Relaxed surfaces of AgMg2GaSe4 (I-42m)

Miller indices refer to the conventional cell with roughly a = 6.0 Å, c = 11.5 Å. A slab's termination, or an adsorbate's site, needn't be the most stable one. Unless it was free, the lattice is the bulk crystal's, which may come from another functional.

A (110) slab (3 Ag, 3 Ga, 6 Mg and 12 Se atoms), relaxed in r2SCAN with the first 8 atoms held:
24
Lattice="7.0835 0 0 -1.9863 6.7993 0 0 0 25.1776" pbc="T T F"
Ga 0 0 11.449
Se 2.299 0.738 11.449
Ag 2.549 3.4 11.449
Se 5.034 4.386 11.449
Se 5.966 0.838 13.418
Mg 3.542 0 13.573
Mg -0.993 3.4 13.573
Se 1.431 4.237 13.729
Se 2.562 0.941 7.061
Se 4.912 4.076 7.061
Ga 2.89 3.144 7.722
Ag -1.626 6.529 7.733
Se 1.403 4.258 9.177
Mg 3.504 0.028 9.262
Mg 6.053 3.428 9.262
Se 5.918 0.874 9.534
Se 2.399 0.962 15.666
Ga 2.576 3.379 15.708
Se 4.846 4.227 15.666
Ag 6.813 0.202 15.906
Mg -0.737 3.044 17.354
Mg 1.969 6.653 17.354
Se 1.535 4.159 17.729
Se 6.014 0.802 18.31

A (110) slab (3 Ag, 3 Ga, 6 Mg and 12 Se atoms), relaxed in r2SCAN:
24
Lattice="7.0835 0 0 -1.9863 6.7993 0 0 0 27.1467" pbc="T T F"
Se 1.809 4.176 6.989
Mg 0.239 5.353 8.425
Ga 2.715 3.497 8.985
Se 2.638 1.03 9.257
Se 5.058 4.272 9.262
Ag 0.296 0.012 9.87
Se 1.539 4.378 11.075
Mg 3.549 0.143 11.448
Mg -0.916 3.637 11.449
Se 5.915 1.098 11.678
Ga 0.011 0.212 13.573
Se 2.309 0.941 13.573
Ag 2.538 3.627 13.573
Se 5.05 4.602 13.573
Se 5.915 1.098 15.468
Mg 3.549 0.143 15.699
Mg -0.916 3.637 15.697
Se 1.539 4.378 16.072
Ag 0.296 0.012 17.277
Se 2.638 1.03 17.89
Se 5.058 4.272 17.885
Ga 2.715 3.497 18.161
Mg 0.239 5.353 18.721
Se 1.809 4.176 20.157

A (110) slab (5 Ag, 5 Ga, 10 Mg and 20 Se atoms), relaxed in r2SCAN with the first 16 atoms held:
40
Lattice="7.0835 0 0 -1.9863 6.7993 0 0 0 33.6754" pbc="T T F"
Se 5.966 0.838 13.418
Mg 3.542 0 13.573
Mg -0.993 3.4 13.573
Se 1.431 4.237 13.729
Ag 0 0 15.698
Se 2.485 0.986 15.698
Ga 2.549 3.4 15.698
Se 4.847 4.137 15.698
Se 1.431 4.237 17.667
Mg 3.542 0 17.822
Mg -0.993 3.4 17.822
Se 5.966 0.838 17.978
Ga 0 0 19.947
Se 2.299 0.738 19.947
Ag 2.549 3.4 19.947
Se 5.034 4.386 19.947
Se 2.583 0.921 7.048
Se 4.938 4.062 7.048
Ga 2.922 3.12 7.72
Ag -1.607 6.515 7.733
Mg -0.993 3.412 9.24
Se 1.447 4.225 9.194
Mg 1.544 6.796 9.24
Se 5.933 0.862 9.528
Se 2.311 0.708 11.422
Se 5.065 4.383 11.422
Ga 0.001 0 11.461
Ag 2.602 3.36 11.49
Se 5.984 0.824 21.949
Mg -0.97 3.4 22.048
Mg 1.562 6.777 22.048
Se 1.47 4.209 22.252
Se 2.437 0.933 24.167
Ga 2.616 3.349 24.227
Se 4.885 4.198 24.167
Ag 6.877 0.155 24.43
Mg -0.693 3.011 25.847
Mg 2.013 6.62 25.847
Se 1.575 4.13 26.244
Se 6.046 0.778 26.818
